Relaxed structures from a DFT study of the reaction H* + H* → H2(g) (recombinative desorption) at neighbouring atoms of two dimers in one row (Ge-H and Ge-H) on otherwise clean Ge(001)-2×1, with one C atom as the first atom's partner in its dimer

They can include metastable forms and reference structures, such as a clean host or a free molecule. Learned potentials proposed many of the starting structures, and made any amorphous part.

A slab (CGe111H34), relaxed in r2SCAN+rVV10 with the first 64 atoms held:
146
Lattice="16.001 0 0 0 16.001 0 0 0 22.5" pbc="T T F"
H 2 0.829 6
H 6 0.829 6
H 10.001 0.829 6
H 14.001 0.829 6
H 2 3.171 6
H 6 3.171 6
H 10.001 3.171 6
H 14.001 3.171 6
H 2 4.829 6
H 6 4.829 6
H 10.001 4.829 6
H 14.001 4.829 6
H 2 7.171 6
H 6 7.171 6
H 10.001 7.171 6
H 14.001 7.171 6
H 2 8.83 6
H 6 8.83 6
H 10.001 8.83 6
H 14.001 8.83 6
H 2 11.172 6
H 6 11.172 6
H 10.001 11.172 6
H 14.001 11.172 6
H 2 12.83 6
H 6 12.83 6
H 10.001 12.83 6
H 14.001 12.83 6
H 2 15.172 6
H 6 15.172 6
H 10.001 15.172 6
H 14.001 15.172 6
Ge 2 2 7
Ge 6 2 7
Ge 10.001 2 7
Ge 14.001 2 7
Ge 2 6 7
Ge 6 6 7
Ge 10.001 6 7
Ge 14.001 6 7
Ge 2 10.001 7
Ge 6 10.001 7
Ge 10.001 10.001 7
Ge 14.001 10.001 7
Ge 2 14.001 7
Ge 6 14.001 7
Ge 10.001 14.001 7
Ge 14.001 14.001 7
Ge 0 2 8.414
Ge 4 2 8.414
Ge 8.001 2 8.414
Ge 12.001 2 8.414
Ge 0 6 8.414
Ge 4 6 8.414
Ge 8.001 6 8.414
Ge 12.001 6 8.414
Ge 0 10.001 8.414
Ge 4 10.001 8.414
Ge 8.001 10.001 8.414
Ge 12.001 10.001 8.414
Ge 0 14.001 8.414
Ge 4 14.001 8.414
Ge 8.001 14.001 8.414
Ge 12.001 14.001 8.414
Ge 7.945 0 9.834
Ge 12.014 0.003 9.824
Ge 15.935 0 9.826
Ge 4.059 4.001 9.825
Ge 7.976 4.001 9.821
Ge 12.07 3.998 9.817
Ge 15.972 4.007 9.837
Ge 4.008 8.001 9.825
Ge 7.923 8.004 9.807
Ge 12.025 8.001 9.81
Ge 15.956 8 9.805
Ge 4.067 11.998 9.83
Ge 7.979 11.999 9.83
Ge 12.068 12.002 9.819
Ge 15.974 11.994 9.84
Ge 4.018 15.999 9.83
Ge 2.025 4.001 11.145
Ge 10.034 3.972 11.117
Ge 1.967 8.001 11.15
Ge 9.969 8.031 11.094
Ge 2.03 12.001 11.146
Ge 10.043 12.061 11.132
Ge 1.967 15.999 11.144
Ge 9.981 0.006 11.157
Ge 6.026 3.998 11.337
Ge 5.966 8.006 11.322
Ge 13.999 7.993 11.289
Ge 5.976 15.988 11.343
Ge 13.962 15.999 11.334
Ge 14.008 4.02 11.36
Ge 6.029 11.993 11.353
Ge 14.006 11.976 11.36
Ge 9.977 6.004 12.418
Ge 9.922 10.04 12.443
Ge 1.995 1.999 12.531
Ge 10.003 2.011 12.549
Ge 1.991 5.999 12.539
Ge 1.992 10.003 12.538
Ge 1.995 14.001 12.539
Ge 9.966 14.027 12.554
Ge 5.993 1.997 12.799
Ge 13.989 2.003 12.799
Ge 5.982 6.016 12.782
Ge 13.961 6.052 12.805
Ge 13.97 9.934 12.801
Ge 6 9.975 12.814
Ge 6.017 13.993 12.822
Ge 13.979 13.993 12.797
Ge 8.114 6.034 14.049
Ge 8.078 1.838 14.141
Ge 0.081 1.867 14.124
Ge 3.901 2.124 14.13
Ge 3.904 5.872 14.138
Ge 0.067 6.136 14.128
Ge 11.807 6.206 14.087
Ge 11.816 9.706 14.071
Ge 0.07 9.855 14.13
Ge 8.13 10.013 14.089
Ge 3.902 10.126 14.138
Ge 11.893 13.825 14.136
Ge 3.911 13.863 14.134
Ge 0.072 14.126 14.124
Ge 8.117 14.059 14.145
Ge 11.908 2.168 14.153
C 11.135 7.978 14.548
Ge 0.968 4.003 14.909
Ge 9.013 3.958 14.91
Ge 3.001 7.999 14.923
Ge 0.962 11.992 14.91
Ge 3.006 15.991 14.916
Ge 10.986 15.989 14.919
Ge 9.199 8.007 15.093
Ge 8.771 12.005 15.335
Ge 11.308 11.783 15.551
Ge 3.361 3.995 15.743
Ge 11.389 4.18 15.673
Ge 0.614 7.994 15.749
Ge 3.352 11.997 15.746
Ge 0.613 15.996 15.74
Ge 8.61 15.96 15.729
H 9.123 7.95 16.629
H 8.139 11.96 16.741

A slab (CGe111H34), relaxed in r2SCAN+rVV10 with the first 64 atoms held:
146
Lattice="16.001 0 0 0 16.001 0 0 0 22.5" pbc="T T F"
H 2 0.829 6
H 6 0.829 6
H 10.001 0.829 6
H 14.001 0.829 6
H 2 3.171 6
H 6 3.171 6
H 10.001 3.171 6
H 14.001 3.171 6
H 2 4.829 6
H 6 4.829 6
H 10.001 4.829 6
H 14.001 4.829 6
H 2 7.171 6
H 6 7.171 6
H 10.001 7.171 6
H 14.001 7.171 6
H 2 8.83 6
H 6 8.83 6
H 10.001 8.83 6
H 14.001 8.83 6
H 2 11.172 6
H 6 11.172 6
H 10.001 11.172 6
H 14.001 11.172 6
H 2 12.83 6
H 6 12.83 6
H 10.001 12.83 6
H 14.001 12.83 6
H 2 15.172 6
H 6 15.172 6
H 10.001 15.172 6
H 14.001 15.172 6
Ge 2 2 7
Ge 6 2 7
Ge 10.001 2 7
Ge 14.001 2 7
Ge 2 6 7
Ge 6 6 7
Ge 10.001 6 7
Ge 14.001 6 7
Ge 2 10.001 7
Ge 6 10.001 7
Ge 10.001 10.001 7
Ge 14.001 10.001 7
Ge 2 14.001 7
Ge 6 14.001 7
Ge 10.001 14.001 7
Ge 14.001 14.001 7
Ge 0 2 8.414
Ge 4 2 8.414
Ge 8.001 2 8.414
Ge 12.001 2 8.414
Ge 0 6 8.414
Ge 4 6 8.414
Ge 8.001 6 8.414
Ge 12.001 6 8.414
Ge 0 10.001 8.414
Ge 4 10.001 8.414
Ge 8.001 10.001 8.414
Ge 12.001 10.001 8.414
Ge 0 14.001 8.414
Ge 4 14.001 8.414
Ge 8.001 14.001 8.414
Ge 12.001 14.001 8.414
Ge 4.021 -0.001 9.83
Ge 7.949 0 9.833
Ge 12.014 0.003 9.824
Ge 15.938 0.001 9.826
Ge 4.061 4.001 9.826
Ge 7.98 3.998 9.82
Ge 12.068 3.997 9.819
Ge 15.972 4.007 9.839
Ge 4.011 8 9.826
Ge 7.934 8.004 9.807
Ge 12.021 8.001 9.812
Ge 15.955 8 9.808
Ge 4.067 11.998 9.83
Ge 7.978 12.002 9.823
Ge 12.062 12.002 9.819
Ge 15.975 11.994 9.839
Ge 1.97 -0.001 11.144
Ge 2.027 4.002 11.145
Ge 10.032 3.976 11.121
Ge 1.969 8 11.149
Ge 9.969 8.023 11.106
Ge 2.03 12.001 11.146
Ge 10.032 12.049 11.126
Ge 9.984 0.005 11.161
Ge 13.965 0.004 11.332
Ge 6.032 4 11.336
Ge 5.975 8.004 11.318
Ge 13.996 7.988 11.292
Ge 6.033 11.995 11.349
Ge 5.98 15.992 11.341
Ge 14.007 4.024 11.363
Ge 14.004 11.974 11.356
Ge 10.007 5.996 12.432
Ge 1.998 2 12.531
Ge 1.997 5.999 12.54
Ge 1.997 10.001 12.538
Ge 9.95 10.042 12.45
Ge 1.999 14.002 12.536
Ge 9.966 14.014 12.544
Ge 10.007 2.008 12.552
Ge 6 1.999 12.8
Ge 13.993 2.007 12.802
Ge 5.996 6.016 12.783
Ge 13.956 6.051 12.817
Ge 13.981 9.936 12.8
Ge 6.008 9.974 12.807
Ge 6.019 13.996 12.817
Ge 13.997 13.994 12.786
Ge 8.132 6.031 14.049
Ge 8.087 1.848 14.147
Ge 0.086 1.87 14.125
Ge 3.907 2.127 14.13
Ge 3.914 5.872 14.136
Ge 0.07 6.137 14.128
Ge 11.801 6.187 14.103
Ge 11.823 9.706 14.051
Ge 0.078 9.853 14.135
Ge 8.14 9.994 14.08
Ge 3.911 10.125 14.135
Ge 3.915 13.867 14.13
Ge 11.905 13.871 14.111
Ge 0.081 14.126 14.126
Ge 8.118 14.074 14.143
Ge 11.914 2.19 14.159
C 11.141 7.976 14.616
Ge 10.983 0.021 14.934
Ge 0.975 4.006 14.91
Ge 9.039 3.961 14.919
Ge 3.009 7.998 14.922
Ge 0.97 11.99 14.91
Ge 3.011 15.995 14.915
Ge 9.199 8.001 15.118
Ge 8.737 12.005 15.321
Ge 11.258 11.804 15.412
Ge 3.367 3.998 15.743
Ge 11.404 4.18 15.71
Ge 3.362 11.998 15.741
Ge 0.618 15.999 15.74
Ge 8.606 15.967 15.734
Ge 0.624 7.991 15.752
H 9.078 7.956 16.651
H 8.188 11.957 16.758

A slab (CGe111H34), relaxed in r2SCAN+rVV10 with the first 64 atoms held:
146
Lattice="16.001 0 0 0 16.001 0 0 0 22.5" pbc="T T F"
H 2 0.829 6
H 6 0.829 6
H 10.001 0.829 6
H 14.001 0.829 6
H 2 3.171 6
H 6 3.171 6
H 10.001 3.171 6
H 14.001 3.171 6
H 2 4.829 6
H 6 4.829 6
H 10.001 4.829 6
H 14.001 4.829 6
H 2 7.171 6
H 6 7.171 6
H 10.001 7.171 6
H 14.001 7.171 6
H 2 8.83 6
H 6 8.83 6
H 10.001 8.83 6
H 14.001 8.83 6
H 2 11.172 6
H 6 11.172 6
H 10.001 11.172 6
H 14.001 11.172 6
H 2 12.83 6
H 6 12.83 6
H 10.001 12.83 6
H 14.001 12.83 6
H 2 15.172 6
H 6 15.172 6
H 10.001 15.172 6
H 14.001 15.172 6
Ge 2 2 7
Ge 6 2 7
Ge 10.001 2 7
Ge 14.001 2 7
Ge 2 6 7
Ge 6 6 7
Ge 10.001 6 7
Ge 14.001 6 7
Ge 2 10.001 7
Ge 6 10.001 7
Ge 10.001 10.001 7
Ge 14.001 10.001 7
Ge 2 14.001 7
Ge 6 14.001 7
Ge 10.001 14.001 7
Ge 14.001 14.001 7
Ge 0 2 8.414
Ge 4 2 8.414
Ge 8.001 2 8.414
Ge 12.001 2 8.414
Ge 0 6 8.414
Ge 4 6 8.414
Ge 8.001 6 8.414
Ge 12.001 6 8.414
Ge 0 10.001 8.414
Ge 4 10.001 8.414
Ge 8.001 10.001 8.414
Ge 12.001 10.001 8.414
Ge 0 14.001 8.414
Ge 4 14.001 8.414
Ge 8.001 14.001 8.414
Ge 12.001 14.001 8.414
Ge 4.053 0.002 9.821
Ge 7.982 0.001 9.826
Ge 12.05 0.002 9.829
Ge 15.971 0 9.833
Ge 4.023 4.004 9.835
Ge 7.932 4.002 9.82
Ge 12.03 3.995 9.811
Ge 15.933 4.007 9.832
Ge 0.004 7.999 9.811
Ge 4.065 7.999 9.822
Ge 7.977 8.001 9.816
Ge 12.055 8.003 9.816
Ge 4.019 11.996 9.834
Ge 7.937 11.997 9.826
Ge 12.034 12.002 9.816
Ge 15.928 11.995 9.834
Ge 2.022 0 11.143
Ge 1.969 4.001 11.145
Ge 9.984 3.961 11.099
Ge 2.038 7.999 11.147
Ge 10.023 8.005 11.134
Ge 1.965 11.999 11.146
Ge 9.994 12.041 11.118
Ge 10.02 0.008 11.157
Ge 6.019 0.01 11.322
Ge 14.007 -0.001 11.347
Ge 13.96 4.018 11.349
Ge 6.027 7.992 11.33
Ge 14.045 8.006 11.287
Ge 5.982 4.02 11.355
Ge 5.981 11.982 11.35
Ge 13.96 11.99 11.36
Ge 9.957 5.953 12.445
Ge 1.994 1.999 12.533
Ge 9.993 2.007 12.543
Ge 2.003 5.999 12.538
Ge 1.992 9.999 12.538
Ge 9.912 10.044 12.464
Ge 1.989 14.001 12.534
Ge 10.012 14.009 12.521
Ge 6 2.004 12.796
Ge 13.984 2.015 12.8
Ge 6.04 6.024 12.834
Ge 13.996 6.056 12.79
Ge 13.982 9.946 12.797
Ge 6.002 9.971 12.818
Ge 5.977 14.006 12.775
Ge 13.959 13.998 12.818
Ge 3.907 1.876 14.126
Ge 11.886 1.979 14.136
Ge 0.077 2.133 14.126
Ge 8.08 2.18 14.142
Ge 0.084 5.88 14.131
Ge 8.184 5.944 14.116
Ge 3.921 6.138 14.139
Ge 11.865 6.31 14.084
Ge 11.834 9.706 14.064
Ge 3.902 9.867 14.141
Ge 8.123 9.988 14.112
Ge 0.073 10.119 14.13
Ge 0.068 13.872 14.12
Ge 8.077 13.973 14.078
Ge 11.856 13.989 14.141
Ge 3.9 14.134 14.131
C 11.132 8.021 14.609
Ge 0.972 -0.001 14.91
Ge 9.026 0.062 14.907
Ge 3.012 4.008 14.914
Ge 0.99 8.002 14.926
Ge 3.003 12.002 14.915
Ge 10.968 4.159 14.983
Ge 9.19 7.987 15.124
Ge 8.806 11.994 15.333
Ge 11.33 11.849 15.382
Ge 3.364 0.007 15.741
Ge 0.617 4.002 15.74
Ge 8.572 4.072 15.749
Ge 0.607 12.002 15.735
Ge 11.4 15.997 15.691
Ge 3.373 8.001 15.759
H 9.104 7.975 16.662
H 8.208 12.008 16.752

A slab (CGe111H34), relaxed in r2SCAN+rVV10 with the first 64 atoms held:
146
Lattice="16.001 0 0 0 16.001 0 0 0 22.5" pbc="T T F"
H 2 0.829 6
H 6 0.829 6
H 10.001 0.829 6
H 14.001 0.829 6
H 2 3.171 6
H 6 3.171 6
H 10.001 3.171 6
H 14.001 3.171 6
H 2 4.829 6
H 6 4.829 6
H 10.001 4.829 6
H 14.001 4.829 6
H 2 7.171 6
H 6 7.171 6
H 10.001 7.171 6
H 14.001 7.171 6
H 2 8.83 6
H 6 8.83 6
H 10.001 8.83 6
H 14.001 8.83 6
H 2 11.172 6
H 6 11.172 6
H 10.001 11.172 6
H 14.001 11.172 6
H 2 12.83 6
H 6 12.83 6
H 10.001 12.83 6
H 14.001 12.83 6
H 2 15.172 6
H 6 15.172 6
H 10.001 15.172 6
H 14.001 15.172 6
Ge 2 2 7
Ge 6 2 7
Ge 10.001 2 7
Ge 14.001 2 7
Ge 2 6 7
Ge 6 6 7
Ge 10.001 6 7
Ge 14.001 6 7
Ge 2 10.001 7
Ge 6 10.001 7
Ge 10.001 10.001 7
Ge 14.001 10.001 7
Ge 2 14.001 7
Ge 6 14.001 7
Ge 10.001 14.001 7
Ge 14.001 14.001 7
Ge 0 2 8.414
Ge 4 2 8.414
Ge 8.001 2 8.414
Ge 12.001 2 8.414
Ge 0 6 8.414
Ge 4 6 8.414
Ge 8.001 6 8.414
Ge 12.001 6 8.414
Ge 0 10.001 8.414
Ge 4 10.001 8.414
Ge 8.001 10.001 8.414
Ge 12.001 10.001 8.414
Ge 0 14.001 8.414
Ge 4 14.001 8.414
Ge 8.001 14.001 8.414
Ge 12.001 14.001 8.414
Ge 4.056 0.002 9.822
Ge 7.988 0.001 9.829
Ge 12.05 0.001 9.831
Ge 15.974 0.001 9.833
Ge 4.024 4.004 9.835
Ge 7.933 4.001 9.82
Ge 12.029 3.995 9.812
Ge 15.934 4.007 9.832
Ge 0.001 8.001 9.813
Ge 4.062 7.999 9.823
Ge 7.974 7.998 9.81
Ge 12.052 8.001 9.816
Ge 4.021 11.996 9.834
Ge 7.944 11.999 9.823
Ge 12.033 12.003 9.815
Ge 15.93 11.996 9.834
Ge 2.025 0.001 11.144
Ge 1.969 4.002 11.146
Ge 9.983 3.958 11.104
Ge 2.036 8.001 11.149
Ge 10.012 7.996 11.122
Ge 1.968 11.999 11.147
Ge 9.994 12.027 11.117
Ge 10.024 15.995 11.168
Ge 6.024 0.008 11.324
Ge 14.01 0.001 11.346
Ge 13.96 4.02 11.349
Ge 6.027 7.991 11.327
Ge 14.039 8.012 11.291
Ge 5.987 11.984 11.345
Ge 5.984 4.018 11.355
Ge 13.961 11.992 11.357
Ge 9.953 5.952 12.445
Ge 1.996 2.001 12.534
Ge 9.996 2.001 12.544
Ge 2.001 6 12.538
Ge 1.995 10 12.54
Ge 9.95 10.026 12.452
Ge 1.995 14.002 12.534
Ge 10.025 13.99 12.533
Ge 6.001 2.004 12.797
Ge 13.989 2.018 12.8
Ge 6.039 6.023 12.832
Ge 13.996 6.058 12.79
Ge 6.009 9.973 12.809
Ge 13.978 9.955 12.801
Ge 5.984 14.004 12.778
Ge 13.973 13.999 12.816
Ge 3.909 1.877 14.128
Ge 11.893 1.979 14.137
Ge 0.081 2.134 14.128
Ge 8.083 2.172 14.145
Ge 0.084 5.884 14.134
Ge 8.181 5.937 14.121
Ge 3.92 6.139 14.138
Ge 11.855 6.307 14.067
Ge 11.82 9.757 14.055
Ge 3.911 9.868 14.139
Ge 8.142 9.983 14.084
Ge 0.073 10.124 14.132
Ge 0.077 13.872 14.124
Ge 8.086 13.971 14.084
Ge 11.875 14.02 14.147
Ge 3.907 14.134 14.132
C 11.125 8.027 14.64
Ge 0.977 0.001 14.913
Ge 9.034 0.06 14.915
Ge 3.013 4.009 14.915
Ge 0.992 8.006 14.927
Ge 3.01 12.001 14.915
Ge 10.961 4.157 14.972
Ge 9.169 7.984 15.13
Ge 8.799 11.98 15.335
Ge 11.312 11.878 15.367
Ge 3.369 0.007 15.743
Ge 11.406 0.008 15.706
Ge 0.618 4.004 15.741
Ge 0.616 12.003 15.738
Ge 8.573 4.065 15.751
Ge 3.376 8.002 15.757
H 9.085 7.999 16.668
H 8.203 11.983 16.753

A slab (CGe111H34), relaxed in r2SCAN+rVV10 with the first 64 atoms held:
146
Lattice="16.001 0 0 0 16.001 0 0 0 25" pbc="T T F"
H 2 0.829 6
H 6 0.829 6
H 10.001 0.829 6
H 14.001 0.829 6
H 2 3.171 6
H 6 3.171 6
H 10.001 3.171 6
H 14.001 3.171 6
H 2 4.829 6
H 6 4.829 6
H 10.001 4.829 6
H 14.001 4.829 6
H 2 7.171 6
H 6 7.171 6
H 10.001 7.171 6
H 14.001 7.171 6
H 2 8.83 6
H 6 8.83 6
H 10.001 8.83 6
H 14.001 8.83 6
H 2 11.172 6
H 6 11.172 6
H 10.001 11.172 6
H 14.001 11.172 6
H 2 12.83 6
H 6 12.83 6
H 10.001 12.83 6
H 14.001 12.83 6
H 2 15.172 6
H 6 15.172 6
H 10.001 15.172 6
H 14.001 15.172 6
Ge 2 2 7
Ge 6 2 7
Ge 10.001 2 7
Ge 14.001 2 7
Ge 2 6 7
Ge 6 6 7
Ge 10.001 6 7
Ge 14.001 6 7
Ge 2 10.001 7
Ge 6 10.001 7
Ge 10.001 10.001 7
Ge 14.001 10.001 7
Ge 2 14.001 7
Ge 6 14.001 7
Ge 10.001 14.001 7
Ge 14.001 14.001 7
Ge 0 2 8.414
Ge 4 2 8.414
Ge 8.001 2 8.414
Ge 12.001 2 8.414
Ge 0 6 8.414
Ge 4 6 8.414
Ge 8.001 6 8.414
Ge 12.001 6 8.414
Ge 0 10.001 8.414
Ge 4 10.001 8.414
Ge 8.001 10.001 8.414
Ge 12.001 10.001 8.414
Ge 0 14.001 8.414
Ge 4 14.001 8.414
Ge 8.001 14.001 8.414
Ge 12.001 14.001 8.414
Ge 7.945 0 9.834
Ge 12.014 0.003 9.824
Ge 15.935 0 9.826
Ge 4.059 4.001 9.826
Ge 7.976 4.001 9.821
Ge 12.07 3.998 9.817
Ge 15.972 4.007 9.838
Ge 4.008 8.001 9.825
Ge 7.924 8.005 9.807
Ge 12.025 8.001 9.81
Ge 15.957 7.999 9.805
Ge 4.066 11.998 9.83
Ge 7.978 11.999 9.83
Ge 12.068 12.001 9.819
Ge 15.974 11.994 9.84
Ge 4.019 15.999 9.83
Ge 1.967 -0.001 11.144
Ge 2.026 4.002 11.146
Ge 10.034 3.973 11.117
Ge 9.97 8.033 11.096
Ge 2.029 12.003 11.146
Ge 10.043 12.063 11.132
Ge 9.982 0.009 11.155
Ge 1.967 8.002 11.151
Ge 6.026 3.998 11.336
Ge 5.967 8.005 11.322
Ge 13.999 7.991 11.288
Ge 5.977 15.989 11.343
Ge 13.963 15.999 11.334
Ge 14.008 4.02 11.36
Ge 6.029 11.993 11.354
Ge 14.006 11.976 11.36
Ge 9.979 6.004 12.418
Ge 9.918 10.044 12.444
Ge 1.994 2 12.531
Ge 10.003 2.011 12.549
Ge 1.991 5.999 12.54
Ge 1.992 10.004 12.538
Ge 1.995 14.002 12.54
Ge 9.965 14.029 12.551
Ge 5.994 1.997 12.799
Ge 13.989 2.003 12.8
Ge 5.983 6.015 12.782
Ge 13.961 6.051 12.806
Ge 13.973 9.933 12.8
Ge 5.999 9.974 12.814
Ge 6.016 13.994 12.822
Ge 13.98 13.993 12.796
Ge 8.115 6.034 14.048
Ge 8.08 1.84 14.141
Ge 0.081 1.866 14.126
Ge 3.901 2.122 14.13
Ge 3.905 5.869 14.14
Ge 0.067 6.133 14.129
Ge 11.807 6.2 14.089
Ge 11.819 9.695 14.066
Ge 0.071 9.854 14.132
Ge 8.128 10.01 14.091
Ge 3.901 10.124 14.139
Ge 11.893 13.828 14.132
Ge 3.91 13.862 14.135
Ge 0.072 14.125 14.125
Ge 8.116 14.062 14.143
Ge 11.909 2.167 14.153
C 11.135 7.975 14.55
Ge 0.968 4.001 14.912
Ge 9.019 3.959 14.909
Ge 3.002 7.996 14.923
Ge 0.961 11.991 14.911
Ge 3.006 15.99 14.917
Ge 10.984 15.989 14.92
Ge 9.201 8.005 15.096
Ge 8.768 12.007 15.33
Ge 11.305 11.78 15.532
Ge 3.361 3.993 15.744
Ge 11.391 4.177 15.677
Ge 0.615 7.991 15.75
Ge 3.351 11.996 15.747
Ge 0.613 15.996 15.741
Ge 8.608 15.961 15.73
H 9.121 7.948 16.632
H 8.144 11.965 16.74

A slab (CGe111H34), relaxed in r2SCAN+rVV10 with the first 64 atoms held:
146
Lattice="16.001 0 0 0 16.001 0 0 0 25" pbc="T T F"
H 2 0.829 6
H 6 0.829 6
H 10.001 0.829 6
H 14.001 0.829 6
H 2 3.171 6
H 6 3.171 6
H 10.001 3.171 6
H 14.001 3.171 6
H 2 4.829 6
H 6 4.829 6
H 10.001 4.829 6
H 14.001 4.829 6
H 2 7.171 6
H 6 7.171 6
H 10.001 7.171 6
H 14.001 7.171 6
H 2 8.83 6
H 6 8.83 6
H 10.001 8.83 6
H 14.001 8.83 6
H 2 11.172 6
H 6 11.172 6
H 10.001 11.172 6
H 14.001 11.172 6
H 2 12.83 6
H 6 12.83 6
H 10.001 12.83 6
H 14.001 12.83 6
H 2 15.172 6
H 6 15.172 6
H 10.001 15.172 6
H 14.001 15.172 6
Ge 2 2 7
Ge 6 2 7
Ge 10.001 2 7
Ge 14.001 2 7
Ge 2 6 7
Ge 6 6 7
Ge 10.001 6 7
Ge 14.001 6 7
Ge 2 10.001 7
Ge 6 10.001 7
Ge 10.001 10.001 7
Ge 14.001 10.001 7
Ge 2 14.001 7
Ge 6 14.001 7
Ge 10.001 14.001 7
Ge 14.001 14.001 7
Ge 0 2 8.414
Ge 4 2 8.414
Ge 8.001 2 8.414
Ge 12.001 2 8.414
Ge 0 6 8.414
Ge 4 6 8.414
Ge 8.001 6 8.414
Ge 12.001 6 8.414
Ge 0 10.001 8.414
Ge 4 10.001 8.414
Ge 8.001 10.001 8.414
Ge 12.001 10.001 8.414
Ge 0 14.001 8.414
Ge 4 14.001 8.414
Ge 8.001 14.001 8.414
Ge 12.001 14.001 8.414
Ge 4.021 -0.001 9.83
Ge 7.949 0 9.833
Ge 12.015 0.002 9.824
Ge 15.938 0.001 9.826
Ge 4.061 4.001 9.827
Ge 7.98 3.998 9.82
Ge 12.069 3.997 9.819
Ge 15.972 4.007 9.839
Ge 4.01 8 9.825
Ge 7.933 8.005 9.807
Ge 12.022 8.001 9.812
Ge 15.955 8 9.808
Ge 4.066 11.998 9.83
Ge 7.977 12.002 9.823
Ge 12.063 12.002 9.819
Ge 15.975 11.994 9.839
Ge 1.97 -0.001 11.145
Ge 2.027 4.002 11.146
Ge 10.033 3.975 11.12
Ge 9.969 8.021 11.105
Ge 2.029 12.001 11.147
Ge 10.031 12.049 11.124
Ge 9.984 0.006 11.161
Ge 1.968 8 11.15
Ge 13.965 0.004 11.333
Ge 6.031 3.999 11.336
Ge 5.974 8.003 11.318
Ge 13.996 7.987 11.292
Ge 6.032 11.995 11.349
Ge 5.98 15.992 11.342
Ge 14.008 4.024 11.362
Ge 14.004 11.974 11.356
Ge 10.005 5.995 12.431
Ge 9.947 10.041 12.448
Ge 1.998 2 12.531
Ge 1.996 5.999 12.541
Ge 1.996 10.002 12.539
Ge 1.999 14.002 12.538
Ge 9.965 14.014 12.543
Ge 10.007 2.009 12.552
Ge 5.999 1.999 12.801
Ge 13.993 2.007 12.802
Ge 5.994 6.015 12.784
Ge 13.956 6.05 12.817
Ge 13.982 9.936 12.8
Ge 6.004 9.974 12.807
Ge 6.017 13.996 12.817
Ge 13.998 13.994 12.786
Ge 8.131 6.03 14.048
Ge 11.822 9.703 14.047
Ge 8.086 1.848 14.147
Ge 0.086 1.87 14.126
Ge 3.906 2.126 14.131
Ge 3.913 5.871 14.138
Ge 0.07 6.137 14.129
Ge 11.801 6.185 14.102
Ge 0.078 9.853 14.137
Ge 8.138 9.993 14.078
Ge 3.909 10.124 14.137
Ge 3.914 13.866 14.132
Ge 11.905 13.873 14.11
Ge 0.081 14.127 14.128
Ge 8.117 14.075 14.141
Ge 11.914 2.19 14.159
C 11.14 7.974 14.611
Ge 10.983 0.021 14.935
Ge 0.974 4.006 14.912
Ge 9.039 3.961 14.92
Ge 3.009 7.997 14.924
Ge 0.969 11.99 14.912
Ge 3.011 15.994 14.917
Ge 9.198 8 15.115
Ge 8.731 12.005 15.318
Ge 11.253 11.803 15.402
Ge 3.367 3.997 15.744
Ge 11.404 4.179 15.71
Ge 3.361 11.998 15.744
Ge 0.618 15.999 15.742
Ge 8.605 15.967 15.734
Ge 0.623 7.99 15.753
H 9.083 7.956 16.648
H 8.182 11.956 16.756
